Relaxed structures: La3Pt2Ge4

In La3Pt2Ge4, a fraction x of the Pt atoms was replaced by Pd. Every composition used one cell of 9 atoms with 2 of these sites, and the atoms and the lattice relaxed.

La3Pt2Ge4 (C2/m), relaxed in PBEsol (VASP):
{"group": "C2/m", "cell": {"a": 11.279, "b": 4.328, "c": 8.465, "beta": 101.85}, "sites": [["Ge", "4i", 0.0522, 0, 0.3834], ["Ge", "4i", 0.2309, 0.5, 0.0718], ["La", "2a", 0, 0, 0], ["La", "4i", 0.1669, 0.5, 0.6604], ["Pt", "4i", 0.104, 0.5, 0.276]]}

La3PdPtGe4 (Cm), relaxed in PBEsol (VASP):
{"group": "Cm", "cell": {"a": 11.269, "b": 4.329, "c": 8.473, "beta": 102.15}, "sites": [["Ge", "2a", 0.0516, 0, 0.3825], ["Ge", "2a", 0.2295, 0.5, 0.0706], ["Ge", "2a", 0.2708, 0, 0.9301], ["Ge", "2a", 0.448, 0.5, 0.6153], ["La", "2a", 0.1671, 0.5, 0.6631], ["La", "2a", 0.3331, 0, 0.3404], ["La", "2a", 0.4992, 0.5, 0.9976], ["Pd", "2a", 0.1047, 0.5, 0.2765], ["Pt", "2a", 0.396, 0, 0.7239]]}

La3Pd2Ge4 (C2/m), relaxed in PBEsol (VASP):
{"group": "C2/m", "cell": {"a": 11.269, "b": 4.326, "c": 8.485, "beta": 102.43}, "sites": [["Ge", "4i", 0.0516, 0, 0.3839], ["Ge", "4i", 0.2269, 0.5, 0.0679], ["La", "2a", 0, 0, 0], ["La", "4i", 0.1668, 0.5, 0.6624], ["Pd", "4i", 0.1052, 0.5, 0.2767]]}
